Relaxed structures from a DFT study of interstitial B in Ge4Se3S (P-1)

They can include metastable forms and reference structures, such as a clean host or a free molecule. Learned potentials proposed many of the starting structures, and made any amorphous part.

A periodic cell (BGe32S8Se24, charge +1), relaxed in DD-RSH-CAM:
65
Lattice="-11.7588 0.0165 -0.0215 3.5389 -2.9523 -10.8487 -3.7098 -11.5476 0.0072" pbc="T T T"
Ge -11.899 -13.342 -9.667
Ge -5.857 -13.455 -9.468
Ge -6.98 -7.599 -9.453
Ge -1.124 -7.647 -9.495
Ge -3.443 -10.556 -9.395
Ge -9.339 -10.485 -9.445
Ge -4.576 -4.798 -9.43
Ge 1.211 -4.766 -9.43
Se -1.32 -5.111 -9.304
Se -8.416 -13.797 -9.246
Se -2.62 -13.741 -9.249
Se -5.953 -10.927 -9.173
Se -0.115 -10.842 -9.201
Se -3.614 -8.011 -9.177
Se -9.466 -7.956 -9.126
Se -7.08 -5.071 -9.115
S -10.452 -4.996 -7.059
Se -7.811 -2.082 -7.112
S -8.866 -10.918 -7.042
S -3.025 -10.883 -7.019
Se -6.54 -8.007 -6.953
Se -0.747 -7.963 -6.973
S -3.988 -5.162 -7.044
Se -1.737 -2.275 -6.98
Ge -9.073 -13.274 -6.922
Ge -2.954 -13.308 -6.715
Ge -6.463 -10.555 -6.68
Ge -0.652 -10.501 -6.678
Ge -4.033 -7.627 -6.653
Ge -1.356 -4.816 -6.741
Ge -7.725 -4.597 -6.678
Ge -10.062 -7.334 -6.621
Ge -5.444 -3.954 -5.644
Ge -12.737 -12.651 -4.14
Ge -4.36 -9.778 -4.108
Ge -10.228 -9.657 -4.135
Ge -2.015 -6.944 -4.074
Ge -7.837 -6.838 -4.096
Ge -11.33 -3.959 -4.126
Ge -3.136 -1.3 -4.085
Se -10.204 -12.218 -3.911
S -8.949 -3.543 -3.883
Se -4.342 -12.329 -3.806
S -1.98 -9.374 -3.776
S -7.829 -9.264 -3.785
Se -11.22 -6.498 -3.814
Se -5.196 -6.364 -3.683
B -4.838 -4.285 -3.647
S -3.022 -3.743 -3.534
Se -5.847 -3.62 -1.949
Se -10.759 -9.353 -1.635
Se -4.889 -9.374 -1.615
Se -8.292 -6.418 -1.608
Ge -8.381 -3.884 -1.558
Se -11.746 -3.603 -1.606
Se -9.442 -0.672 -1.642
Se -3.578 -0.651 -1.649
Se -2.331 -6.556 -1.505
Ge -6.051 -1.111 -1.457
Ge -13.293 -9.681 -1.434
Ge -7.432 -9.656 -1.418
Ge -10.8 -6.822 -1.298
Ge -0.17 -1.088 -1.302
Ge -4.843 -6.871 -1.145
Ge -2.453 -4.039 -1.142

A periodic cell (BGe32S8Se24, net moment 1 μB), relaxed in DD-RSH-CAM:
65
Lattice="-11.7588 0.0165 -0.0215 3.5389 -2.9523 -10.8487 -3.7098 -11.5476 0.0072" pbc="T T T"
Ge -11.836 -13.346 -9.591
Ge -5.887 -13.457 -9.46
Ge -1.111 -7.665 -9.499
Ge -6.989 -7.541 -9.472
Ge -3.457 -10.592 -9.377
Ge -9.335 -10.38 -9.398
Ge -4.557 -4.779 -9.444
Ge 1.211 -4.754 -9.43
Se -2.581 -13.73 -9.254
Se -1.325 -5.126 -9.322
Se -8.398 -13.799 -9.172
Se -0.11 -10.83 -9.194
Se -3.6 -8.047 -9.187
Se -9.494 -7.829 -9.189
Se -5.98 -10.925 -9.147
Se -7.068 -5.028 -9.12
S -4.002 -5.216 -7.067
Se -7.773 -2.06 -7.059
S -3.001 -10.902 -7.008
S -8.974 -10.625 -7.04
Se -0.721 -7.968 -6.98
Se -6.535 -7.935 -6.966
S 1.25 -4.977 -7.04
Se -1.713 -2.298 -6.975
Ge -8.976 -13.222 -6.756
Ge -1.325 -4.837 -6.752
Ge -2.93 -13.328 -6.722
Ge -6.607 -10.469 -6.675
Ge -0.622 -10.511 -6.682
Ge -4.02 -7.64 -6.672
Ge -10.027 -7.307 -6.665
Ge -7.712 -4.603 -6.683
Ge -5.442 -4.027 -5.664
Ge -12.741 -12.657 -4.163
Ge -10.227 -9.654 -4.157
Ge -4.363 -9.78 -4.113
Ge -2.02 -6.955 -4.077
Ge -7.792 -6.841 -4.1
Ge 0.412 -3.987 -4.107
Ge -3.142 -1.34 -4.145
Se -10.202 -12.223 -3.927
S -8.97 -3.55 -3.891
Se -4.348 -12.344 -3.821
S -1.983 -9.379 -3.762
S -7.824 -9.263 -3.79
Se -11.224 -6.506 -3.806
B -4.864 -4.373 -3.671
Se -5.18 -6.448 -3.632
S -3.049 -3.79 -3.562
Se -5.858 -3.65 -1.977
Se -9.455 -0.684 -1.651
Se -3.584 -0.678 -1.687
Se -10.751 -9.363 -1.636
Se -4.874 -9.421 -1.606
Se -8.296 -6.431 -1.61
Ge -8.384 -3.899 -1.566
Se -11.763 -3.598 -1.615
Se -2.337 -6.566 -1.5
Ge -6.05 -1.134 -1.471
Ge -13.282 -9.693 -1.411
Ge -7.419 -9.685 -1.42
Ge -10.804 -6.834 -1.287
Ge -0.19 -1.082 -1.311
Ge -2.48 -4.045 -1.169
Ge -4.84 -6.925 -1.107

A periodic cell (BGe32S8Se24, charge -1), relaxed in DD-RSH-CAM:
65
Lattice="-11.7588 0.0165 -0.0215 3.5389 -2.9523 -10.8487 -3.7098 -11.5476 0.0072" pbc="T T T"
Ge -11.683 -13.495 -9.563
Ge -5.881 -13.405 -9.544
Ge -6.926 -7.67 -9.489
Ge -1.034 -7.677 -9.488
Ge -9.246 -10.618 -9.425
Ge 1.403 -4.913 -9.41
Ge -4.526 -4.702 -9.428
Se -8.397 -13.71 -9.252
Se -0.002 -10.984 -9.266
Se -2.417 -13.933 -9.239
Se -5.918 -10.892 -9.192
Se -9.422 -8.061 -9.239
Se -3.533 -8.017 -9.225
Se -1.137 -5.159 -9.188
Se -7.042 -5.132 -9.2
Ge -3.394 -10.557 -9.121
B -2.555 -11.252 -7.148
S -8.996 -10.892 -7.073
S -9.938 -5.217 -7.061
S -4.118 -4.944 -7.086
Se -1.668 -2.16 -7.053
Se -0.629 -8.108 -7.007
Se -6.481 -7.999 -6.989
Se -7.637 -2.234 -7.032
Ge -2.827 -13.339 -6.828
Ge -12.284 -10.663 -6.844
Ge -8.831 -13.27 -6.726
Ge -6.464 -10.584 -6.683
Ge -9.877 -7.639 -6.737
Ge -3.927 -7.487 -6.732
Ge -7.568 -4.785 -6.704
Ge -1.747 -4.678 -6.718
S -3.821 -10.152 -6.55
Ge -10.229 -9.777 -4.193
Ge -11.29 -3.987 -4.212
Ge -8.956 -1.207 -4.227
Ge -7.892 -6.97 -4.137
Ge -2.007 -6.987 -4.114
Ge -5.432 -3.977 -4.127
Ge -3.09 -1.173 -4.146
Ge -4.317 -9.79 -3.963
Se -10.142 -12.315 -3.85
Se -4.264 -12.319 -3.775
S -7.832 -9.371 -3.781
Se -11.244 -6.545 -3.845
Se -5.376 -6.52 -3.775
S -8.908 -3.614 -3.826
S -3.046 -3.589 -3.794
S -1.954 -9.389 -3.701
Se -11.814 -3.627 -1.673
Se -9.388 -0.733 -1.669
Se -10.731 -9.401 -1.645
Se -8.328 -6.488 -1.634
Se -2.456 -6.466 -1.602
Se -5.956 -3.604 -1.631
Se -3.536 -0.695 -1.635
Se -4.891 -9.373 -1.504
Ge -13.228 -9.754 -1.357
Ge -7.429 -9.714 -1.412
Ge -8.485 -3.948 -1.444
Ge -2.579 -3.933 -1.413
Ge -10.83 -6.875 -1.332
Ge -4.95 -6.827 -1.259
Ge -6.035 -1.072 -1.336
Ge -0.114 -1.135 -1.281

A periodic cell (BGe32S8Se24, charge -2, net moment 1 μB), relaxed in DD-RSH-CAM:
65
Lattice="-11.7588 0.0165 -0.0215 3.5389 -2.9523 -10.8487 -3.7098 -11.5476 0.0072" pbc="T T T"
Ge -6.97 -7.633 -9.68
Ge -11.784 -13.391 -9.586
Ge -5.87 -13.43 -9.545
Ge -9.323 -10.561 -9.475
Ge -1.091 -7.646 -9.527
Se -7.039 -5.1 -9.488
Ge -4.514 -4.792 -9.538
Ge 1.336 -4.772 -9.502
Ge -3.412 -10.558 -9.421
Se -8.371 -13.798 -9.255
Se -9.476 -8.03 -9.288
Se -2.502 -13.796 -9.174
Se -5.938 -10.895 -9.242
Se -0.082 -10.892 -9.201
Se -3.591 -8.028 -9.205
Se -1.172 -5.12 -9.221
S -9.927 -5.145 -7.182
S -8.867 -10.915 -7.093
Se -6.549 -7.955 -7.129
S -4.094 -5.129 -7.132
Se -7.62 -2.206 -7.107
S -2.99 -10.918 -7.04
Se -0.648 -7.981 -7.023
Se -1.755 -2.192 -7.031
Ge -7.538 -4.755 -6.931
Ge -9.876 -7.543 -6.766
Ge -8.801 -13.337 -6.735
Ge -12.37 -10.522 -6.686
Ge -6.491 -10.491 -6.748
Ge -4.049 -7.508 -6.709
Ge -1.707 -4.729 -6.687
Ge -2.939 -13.323 -6.596
S -8.099 -4.333 -4.454
Ge -10.133 -9.818 -4.173
Ge -4.36 -9.717 -4.168
Ge -5.57 -3.909 -4.172
Ge -8.026 -6.812 -4.118
Ge -2.052 -6.842 -4.139
Ge -3.102 -1.233 -4.147
Ge -11.303 -3.811 -4.008
Ge -9.08 -1.264 -4.022
Se -5.445 -6.482 -3.887
Se -10.25 -12.344 -3.831
Se -4.293 -12.256 -3.845
S -7.791 -9.582 -3.828
S -1.987 -9.266 -3.821
Se -11.3 -6.386 -3.849
S -2.921 -3.594 -3.815
B -9.275 -3.329 -3.516
Se -4.894 -9.362 -1.68
Se -10.762 -9.348 -1.696
Se -6.08 -3.602 -1.677
Se -8.406 -6.373 -1.635
Se -2.515 -6.43 -1.64
Se -11.956 -3.514 -1.59
Se -3.512 -0.791 -1.62
Se -9.494 -0.547 -1.631
Ge -7.421 -9.793 -1.51
Ge -13.307 -9.573 -1.481
Ge -2.72 -3.859 -1.482
Ge -8.655 -3.804 -1.502
Ge -10.869 -6.827 -1.381
Ge -5.009 -6.823 -1.395
Ge -6.033 -1.103 -1.353
Ge -0.227 -1.001 -1.3

A periodic cell (BGe32S8Se24, charge -3), relaxed in DD-RSH-CAM:
65
Lattice="-11.7588 0.0165 -0.0215 3.5389 -2.9523 -10.8487 -3.7098 -11.5476 0.0072" pbc="T T T"
Ge -6.958 -7.618 -9.737
Ge -11.783 -13.404 -9.585
Ge -5.874 -13.439 -9.55
Ge -4.532 -4.818 -9.605
Ge -9.329 -10.557 -9.48
Ge -1.093 -7.638 -9.518
Se -7.044 -5.096 -9.533
Ge 1.34 -4.775 -9.502
Ge -3.415 -10.552 -9.407
Se -8.372 -13.791 -9.274
Se -9.488 -8.032 -9.293
Se -5.942 -10.903 -9.241
Se -0.084 -10.91 -9.19
Se -3.587 -8.028 -9.177
Se -1.168 -5.113 -9.201
Se -2.494 -13.805 -9.146
S -9.916 -5.17 -7.189
S -8.855 -10.912 -7.103
Se -6.561 -7.939 -7.136
S -4.106 -5.135 -7.137
Se -7.604 -2.225 -7.112
S -2.979 -10.914 -7.023
Se -0.649 -7.981 -7.019
Se -1.765 -2.186 -7.034
Ge -7.514 -4.788 -6.937
Ge -8.787 -13.345 -6.756
Ge -9.87 -7.567 -6.781
Ge -12.367 -10.525 -6.664
Ge -6.487 -10.468 -6.748
Ge -4.071 -7.493 -6.677
Ge -1.732 -4.718 -6.662
Ge -2.946 -13.316 -6.538
S -8.11 -4.319 -4.472
Ge -10.108 -9.834 -4.177
Ge -4.373 -9.709 -4.165
Ge -5.616 -3.923 -4.175
Ge -2.043 -6.828 -4.139
Ge -8.029 -6.733 -4.109
Ge -9.092 -1.313 -4.054
Ge -3.125 -1.232 -4.144
Ge -11.253 -3.792 -4.008
Se -4.307 -12.252 -3.866
Se -5.428 -6.492 -3.885
Se -11.288 -6.397 -3.853
Se -10.239 -12.358 -3.836
S -7.773 -9.619 -3.847
S -1.995 -9.251 -3.833
S -2.927 -3.59 -3.825
B -9.238 -3.35 -3.398
Se -10.749 -9.352 -1.701
Se -4.892 -9.357 -1.671
Se -6.09 -3.615 -1.682
Se -9.507 -0.529 -1.658
Se -2.509 -6.423 -1.641
Se -8.394 -6.347 -1.63
Se -11.97 -3.504 -1.593
Se -3.518 -0.805 -1.609
Ge -7.426 -9.803 -1.534
Ge -13.301 -9.567 -1.494
Ge -2.731 -3.847 -1.497
Ge -10.846 -6.827 -1.394
Ge -5.004 -6.814 -1.394
Ge -8.683 -3.761 -1.406
Ge -6.043 -1.124 -1.363
Ge -0.232 -0.99 -1.305

A periodic cell (BGe32S8Se24, charge -1), relaxed in DD-RSH-CAM:
65
Lattice="-11.7588 0.0165 -0.0215 3.5389 -2.9523 -10.8487 -3.7098 -11.5476 0.0072" pbc="T T T"
Ge -11.715 -13.476 -9.585
Ge -5.869 -13.415 -9.524
Ge -6.917 -7.658 -9.506
Ge -1.027 -7.682 -9.498
Ge -3.297 -10.661 -9.402
Ge -9.217 -10.618 -9.425
Ge 1.404 -4.912 -9.407
Ge -4.502 -4.73 -9.424
Se 0.019 -10.953 -9.268
Se -3.512 -8.108 -9.261
Se -2.44 -13.935 -9.224
Se -8.384 -13.741 -9.234
Se -5.854 -10.899 -9.224
Se -9.41 -8.067 -9.225
Se -1.129 -5.159 -9.194
Se -7.025 -5.129 -9.2
B -2.693 -11.163 -7.351
S -8.919 -10.916 -7.075
S -9.927 -5.213 -7.055
S -4.075 -5.021 -7.088
Se -0.63 -8.089 -7.007
Se -6.474 -7.994 -7.002
Se -7.633 -2.219 -7.035
Se -1.677 -2.17 -7.035
Ge -0.619 -10.664 -6.859
Ge -2.839 -13.27 -6.815
Ge -6.389 -10.555 -6.752
Ge -3.922 -7.604 -6.795
Ge -8.821 -13.295 -6.715
Ge -9.867 -7.63 -6.721
Ge -7.556 -4.766 -6.704
Ge -1.719 -4.706 -6.718
S -3.816 -10.168 -6.423
Ge -7.865 -6.983 -4.151
Ge -11.298 -3.979 -4.196
Ge -8.976 -1.179 -4.192
Ge -10.196 -9.756 -4.145
Ge -2.039 -6.971 -4.1
Ge -5.424 -4.003 -4.122
Ge -3.102 -1.17 -4.127
Ge -4.397 -9.746 -3.907
Se -11.261 -6.535 -3.851
Se -10.154 -12.302 -3.839
Se -4.289 -12.298 -3.766
Se -5.359 -6.546 -3.763
S -8.92 -3.588 -3.819
S -3.048 -3.588 -3.782
S -7.821 -9.369 -3.736
S -1.999 -9.366 -3.693
Se -8.336 -6.471 -1.668
Se -11.825 -3.617 -1.671
Se -9.412 -0.706 -1.655
Se -10.75 -9.387 -1.635
Se -2.456 -6.468 -1.595
Se -5.961 -3.607 -1.634
Se -3.546 -0.702 -1.62
Ge -13.263 -9.721 -1.369
Se -4.88 -9.39 -1.376
Ge -8.487 -3.941 -1.441
Ge -2.588 -3.937 -1.405
Ge -7.409 -9.709 -1.327
Ge -10.834 -6.857 -1.346
Ge -6.043 -1.078 -1.329
Ge -0.143 -1.117 -1.287
Ge -4.961 -6.851 -1.217

A periodic cell (BGe32S8Se24, charge -2, atomic moments summing to 0.6 μB), relaxed in r2SCAN+rVV10:
65
Lattice="-11.7588 0.0165 -0.0215 3.5389 -2.9523 -10.8487 -3.7098 -11.5476 0.0072" pbc="T T T"
Ge -11.697 -13.485 -9.556
Ge -5.882 -13.384 -9.503
Ge -6.909 -7.66 -9.462
Ge -1.049 -7.661 -9.476
Ge -3.267 -10.684 -9.361
Ge -9.199 -10.634 -9.371
Ge 1.377 -4.922 -9.376
Se 0.036 -10.971 -9.27
Ge -4.502 -4.705 -9.35
Se -2.43 -13.95 -9.224
Se -8.402 -13.705 -9.242
Se -5.843 -10.885 -9.188
Se -9.401 -8.065 -9.22
Se -3.512 -8.114 -9.224
Se -7.03 -5.123 -9.185
Se -1.164 -5.142 -9.165
B -2.655 -11.153 -7.35
S -9.009 -10.882 -7.035
Se -0.622 -8.1 -7.006
Se -6.48 -8.005 -6.971
S -9.943 -5.205 -7.031
S -4.131 -4.894 -7.028
Se -7.631 -2.243 -7.015
Se -1.679 -2.146 -7.023
Ge -0.629 -10.673 -6.855
Ge -2.849 -13.221 -6.84
Ge -8.826 -13.248 -6.723
Ge -6.358 -10.577 -6.693
Ge -3.901 -7.67 -6.747
Ge -9.875 -7.637 -6.73
Ge -7.562 -4.777 -6.696
Ge -1.785 -4.672 -6.685
S -3.829 -10.15 -6.405
Ge -8.995 -1.159 -4.258
Ge -10.23 -9.749 -4.18
Ge 0.434 -3.956 -4.174
Ge -7.885 -6.975 -4.147
Ge -2.055 -6.94 -4.095
Ge -5.448 -3.99 -4.116
Ge -3.133 -1.145 -4.123
Ge -4.394 -9.72 -3.933
Se -10.181 -12.284 -3.837
Se -4.319 -12.267 -3.759
Se -11.285 -6.494 -3.845
S -8.939 -3.572 -3.831
S -3.066 -3.576 -3.78
S -7.836 -9.363 -3.745
S -1.995 -9.345 -3.697
Se -5.387 -6.524 -3.742
Se -8.353 -6.442 -1.659
Se -11.857 -3.589 -1.659
Se -9.436 -0.679 -1.687
Se -10.764 -9.362 -1.646
Se -2.463 -6.443 -1.58
Se -5.998 -3.589 -1.619
Se -3.573 -0.678 -1.61
Ge -13.27 -9.705 -1.368
Se -4.898 -9.375 -1.379
Ge -8.523 -3.913 -1.443
Ge -2.613 -3.915 -1.393
Ge -7.419 -9.685 -1.332
Ge -10.85 -6.838 -1.341
Ge -6.073 -1.055 -1.323
Ge -0.155 -1.088 -1.282
Ge -4.969 -6.845 -1.191
